Computed properties of Hg2BO3F (R-3c)

Hg2BO3F was modelled from Zn2BO3F (R-3c; itself a constructed crystal) by replacing Zn by Hg.

How was it computed?
We optimised the atoms and lattice with plane-wave HSE06 in our DFT code, keeping the symmetry. We then ran G0W0@r2SCAN (VASP) on the result.

Computing times, on virtual CPUs of a shared AMD EPYC server
Method | k-points | One run
HSE06 (our DFT code) | 6×6×6 | 82 s on 12 CPUs
r2SCAN (our DFT code) | 6×6×6 | 86 s on 1 CPU
MVS (VASP) | 6×6×6 | not given
B3LYP (our DFT code) | 3×3×3 | 56 s on 2 CPUs
G0W0@r2SCAN (VASP) | 3×3×3 | not given
evGW0@r2SCAN (VASP) | 2×2×2 | not given
G0W0+BSE (VASP) | 5×5×5 | not given
One run is the wall time to compute the 14-atom cell from scratch, at fixed geometry with those k-points, plus any analysis of its bands, orbitals and charges, which differs between methods. Semilocal runs correct the energies, forces and stresses of B3LYP (our DFT code) for a coarse k-mesh, and a single run's time leaves them out. The time of a method with +BSE in its name includes its semilocal bands and screening, but not the run whose gap it borrows.

A machine-learned potential finds that this structure, once disturbed, distorts and gains at least 31 meV per atom. The G0W0@r2SCAN gap is rough, as its basis and k-mesh aren't fully converged. Spin-orbit coupling is left out of the properties listed below, though the crystal holds Hg.

What does the calculation predict?
Property | HSE06 | G0W0@r2SCAN
Band gap (eV) | 2.27 | 2.50
Formation energy (eV/atom) | −1.254 | n/a
Volume per atom (Å³) | 21.97 | n/a
Harmonic-mean electron mass (m_e) | 0.428 | n/a

In HSE06 the gap is indirect. The self-consistent evGW0@r2SCAN in the program VASP gives a band gap of 2.74 eV. PBEsol in our DFT code disagrees on the band gap, giving 0.83 eV. r2SCAN in our DFT code disagrees on the band gap, giving 1.14 eV. mBJ in the program VASP has no result, as it failed a test of convergence. Excitons were added by the Bethe-Salpeter equation (G0W0+BSE, in VASP), on r2SCAN bands moved rigidly to the gap of G0W0@r2SCAN. In tests, such excitons' binding energies lay 10 to 90% above those of published calculations. The ions are held still. In a polar crystal their screening weakens the real binding, at times severalfold if it is well under 1 eV. Too narrow a borrowed gap puts the excitons too low by as much, and an index too high. In G0W0+BSE, the lowest direct exciton's binding energy is 0.70 eV and the lowest bright exciton's energy is 2.40 eV. The binding energy counts from the smallest direct gap, and that exciton is bright.

What is known of its stability?
At 0 K, PBEsol in our DFT code finds it unstable, with imaginary vibration at the zone centre (down to 49i cm⁻¹).

Where are the atoms?
The crystal is trigonal (R-3c). Its primitive cell in fractional coordinates:
a, b, c = 5.417, 5.417, 12.503 Å; α, β, γ = 102.51°, 102.51°, 60°
B 0.75 0.75 0.25
B 0.25 0.25 0.75
O 0.0034 0.4966 0.25
O 0.9966 0.5034 0.75
O 0.75 0.0034 0.25
O 0.25 0.9966 0.75
O 0.4966 0.75 0.25
O 0.5034 0.25 0.75
F 0.5 0.5 0.5
F 0 0 0
Hg 0.5604 0.5604 0.6813
Hg 0.4396 0.4396 0.3187
Hg 0.9396 0.9396 0.8187
Hg 0.0604 0.0604 0.1813